Relaxed structures: Fm-3m NbN(100) on I41/amd ThCl4(001)

8 cells of NbN(100) on 1 of ThCl4(001), with [010] along [010]; the film is strained by −3.5% and −3.5% in the plane and +1.5% along its normal. The learned potential PET-MAD placed the film on the substrate, for up to three pairs of terminations. DFT then relaxed up to 6 Å on each side of the interface, with the rest of the substrate held and the rest of the film rigid, and the same atoms of each slab alone.

The interface (40 Cl, 48 N, 48 Nb and 10 Th atoms), relaxed in r2SCAN+rVV10:
146
Lattice="8.5036 0 0 0 8.5036 0 0 0 44.8" pbc="T T F"
Cl 8.502 1.63 6.589
Cl 0.003 6.864 6.587
Cl 6.018 4.25 6.929
Cl 2.481 4.263 6.935
Th 8.501 4.249 7.549
Cl 2.672 0.003 8.318
Cl 5.839 8.494 8.318
Th 0.004 8.5 8.931
Cl 0.002 2.592 9.762
Cl 8.501 5.904 9.762
Cl 4.256 2.676 10.166
Cl 4.24 5.818 10.173
Th 4.254 -0.001 10.759
Cl 1.607 -0.001 11.37
Cl 6.9 0.002 11.37
Cl 1.587 4.252 12.078
Cl 6.916 4.252 12.078
Th 4.252 4.252 12.65
Cl 4.252 1.587 13.222
Cl 4.252 6.916 13.222
Cl 0 1.587 13.95
Cl 0 6.916 13.95
Th 0 4.252 14.522
Cl 2.664 4.252 15.094
Cl 5.839 4.252 15.094
Cl 2.664 0 15.822
Cl 5.839 0 15.822
Th 0 0 16.393
Cl 0 2.664 16.965
Cl 0 5.839 16.965
Cl 4.252 2.664 17.693
Cl 4.252 5.839 17.693
Th 4.252 0 18.265
Cl 1.587 0 18.837
Cl 6.916 0 18.837
Cl 1.614 4.25 19.471
Cl 6.886 4.251 19.471
Th 4.247 4.251 20.156
Cl 4.246 1.578 20.75
Cl 4.246 6.925 20.749
Cl 0.028 1.622 21.242
Cl 0.029 6.879 21.245
Th 8.494 4.25 21.827
Cl 2.641 4.251 22.576
Cl 5.836 4.25 22.563
Th 0.047 0 23.704
Cl 5.915 0 24.126
Cl 2.675 0.002 24.182
Cl 8.466 2.712 24.27
Cl 8.464 5.792 24.269
N 0.044 0 25.938
N 4.3 4.252 26.28
N 2.121 2.156 26.731
N 2.122 6.349 26.729
Nb 6.487 0.001 26.819
N 6.35 2.12 26.757
N 6.35 6.385 26.76
Nb 2.085 0.001 26.864
Nb 8.491 2.046 26.906
Nb 8.492 6.458 26.906
N 4.277 0 26.975
Nb 4.242 2.253 27.003
N 0.028 4.252 27.001
Nb 2.274 4.252 26.985
Nb 4.241 6.25 27.002
Nb 6.295 4.252 27.052
Nb 8.501 0.001 28.878
Nb 4.187 0.001 29.019
N 6.36 0 29.014
Nb 2.156 2.052 28.975
Nb 6.423 2.184 28.99
Nb 4.223 4.252 29.035
Nb 8.416 4.253 29.049
Nb 6.425 6.319 28.992
Nb 2.155 6.451 28.974
N 0.037 2.118 29.108
N 0.038 6.388 29.11
N 2.08 -0.001 29.172
N 4.285 2.131 29.2
N 2.084 4.252 29.152
N 4.285 6.375 29.199
N 6.303 4.251 29.303
N 8.48 0.001 31.04
N 2.116 2.128 31.193
N 6.378 2.113 31.216
N 2.116 6.377 31.194
N 6.378 6.392 31.216
N 4.22 4.253 31.326
N 4.243 0.001 31.378
N 8.482 4.253 31.399
Nb 0 2.062 31.645
Nb 4.247 2.125 31.641
Nb 2.105 4.252 31.649
Nb 6.342 4.253 31.649
Nb 0 6.444 31.645
Nb 4.248 6.38 31.641
Nb 2.047 0.001 31.651
Nb 6.424 0.001 31.661
Nb 2.102 2.124 33.747
N 4.227 2.124 33.748
Nb 6.354 2.124 33.747
N 8.479 2.124 33.748
N 2.101 4.25 33.748
N 6.353 4.25 33.748
Nb 4.228 4.25 33.747
Nb 8.48 4.25 33.747
Nb 2.102 6.376 33.747
N 4.227 6.375 33.748
Nb 6.354 6.376 33.747
N 8.479 6.375 33.748
N 2.101 8.501 33.748
Nb 4.228 8.502 33.747
N 6.353 8.501 33.748
Nb 8.48 8.502 33.747
N 2.105 2.123 35.933
N 6.356 2.123 35.933
N 4.231 4.249 35.933
N 8.482 4.249 35.933
N 2.105 6.375 35.933
N 6.356 6.375 35.933
N 4.231 8.5 35.933
N 8.482 8.5 35.933
Nb 4.231 2.124 36.173
Nb 8.483 2.124 36.173
Nb 2.106 4.25 36.173
Nb 6.357 4.25 36.173
Nb 4.231 6.376 36.173
Nb 8.483 6.376 36.173
Nb 2.106 8.502 36.173
Nb 6.357 8.502 36.173
Nb 2.114 2.12 38.107
Nb 6.365 2.12 38.107
Nb 4.239 4.246 38.107
Nb 8.491 4.246 38.107
Nb 2.114 6.372 38.107
Nb 6.365 6.372 38.107
Nb 4.239 8.498 38.107
Nb 8.491 8.498 38.107
N 4.239 2.122 38.421
N 8.491 2.122 38.421
N 2.113 4.247 38.421
N 6.365 4.247 38.421
N 4.239 6.373 38.421
N 8.491 6.373 38.421
N 2.113 8.499 38.421
N 6.365 8.499 38.421

The strained slab of Fm-3m NbN(100) alone (48 N and 48 Nb atoms), relaxed in r2SCAN+rVV10:
96
Lattice="8.5036 0 0 0 8.5036 0 0 0 25.6" pbc="T T F"
N 2.142 2.124 6.931
N 6.393 2.124 6.931
N 0.016 4.248 6.931
N 4.268 4.248 6.931
N 2.142 6.375 6.931
N 6.393 6.376 6.931
N 0.016 8.5 6.931
N 4.268 8.5 6.931
Nb 2.142 0.001 7.338
Nb 6.394 0 7.338
Nb 0.015 2.12 7.338
Nb 4.267 2.12 7.338
Nb 2.142 4.252 7.338
Nb 6.394 4.252 7.338
Nb 0.015 6.372 7.338
Nb 4.267 6.372 7.338
Nb 0.014 0.001 9.268
Nb 4.266 0.002 9.268
Nb 2.143 2.118 9.268
Nb 6.395 2.118 9.268
Nb 0.014 4.253 9.267
Nb 4.266 4.253 9.268
Nb 2.143 6.37 9.268
Nb 6.395 6.37 9.268
N 0.017 2.127 9.486
N 4.269 2.127 9.487
N 2.14 4.244 9.487
N 6.392 4.244 9.487
N 0.018 6.379 9.486
N 4.269 6.379 9.486
N 2.14 8.496 9.487
N 6.392 8.496 9.487
N 2.143 2.123 11.536
N 6.394 2.123 11.536
N 0.015 4.25 11.535
N 4.267 4.25 11.535
N 2.143 6.374 11.536
N 6.394 6.374 11.536
N 0.015 8.502 11.535
N 4.267 8.502 11.535
Nb 0.017 2.127 11.807
Nb 4.269 2.127 11.807
Nb 2.141 4.247 11.807
Nb 6.393 4.246 11.807
Nb 0.017 6.378 11.807
Nb 4.269 6.378 11.807
Nb 2.141 8.498 11.807
Nb 6.393 8.498 11.807
N 0.015 2.118 13.915
Nb 2.141 2.119 13.913
N 4.266 2.118 13.915
Nb 6.393 2.119 13.913
Nb 0.015 4.245 13.913
N 2.14 4.244 13.915
Nb 4.267 4.245 13.913
N 6.392 4.244 13.915
N 0.015 6.37 13.915
Nb 2.141 6.37 13.913
N 4.266 6.37 13.915
Nb 6.393 6.37 13.913
Nb 0.015 8.496 13.913
N 2.14 8.495 13.915
Nb 4.267 8.496 13.913
N 6.392 8.495 13.915
N 2.144 2.117 16.099
N 6.396 2.117 16.099
N 0.018 4.243 16.099
N 4.27 4.243 16.099
N 2.144 6.369 16.099
N 6.396 6.369 16.099
N 0.018 8.495 16.099
N 4.27 8.495 16.099
Nb 0.019 2.119 16.34
Nb 4.271 2.119 16.34
Nb 2.145 4.245 16.34
Nb 6.396 4.245 16.34
Nb 0.019 6.37 16.34
Nb 4.271 6.37 16.34
Nb 2.145 8.496 16.34
Nb 6.396 8.496 16.34
Nb 2.153 2.115 18.274
Nb 6.404 2.115 18.274
Nb 0.027 4.24 18.274
Nb 4.279 4.24 18.274
Nb 2.153 6.366 18.274
Nb 6.404 6.366 18.274
Nb 0.027 8.492 18.274
Nb 4.279 8.492 18.274
N 0.027 2.116 18.588
N 4.278 2.116 18.588
N 2.153 4.242 18.588
N 6.404 4.242 18.588
N 0.027 6.367 18.588
N 4.278 6.367 18.588
N 2.153 8.493 18.588
N 6.404 8.493 18.588
